Relaxed crystal structures

Cd2SbI (I-42d), relaxed in r2SCAN+rVV10:
{"group": "I-42d", "cell": {"a": 6.593, "c": 13.686}, "sites": [["Cd", "8d", 0.2031, 0.25, 0.125], ["Sb", "4a", 0, 0, 0], ["I", "4b", 0, 0, 0.5]]}

Cd2SbI (Pna21), relaxed in r2SCAN+rVV10:
{"group": "Pna2_1", "cell": {"a": 8.288, "b": 9.269, "c": 7.718}, "sites": [["Sb", "4a", 0.1168, 0.1208, 0], ["I", "4a", 0.4039, 0.1287, 0.5026], ["Cd", "4a", 0.4318, 0.1509, 0.9016], ["Cd", "4a", 0.055, 0.0952, 0.3459]]}
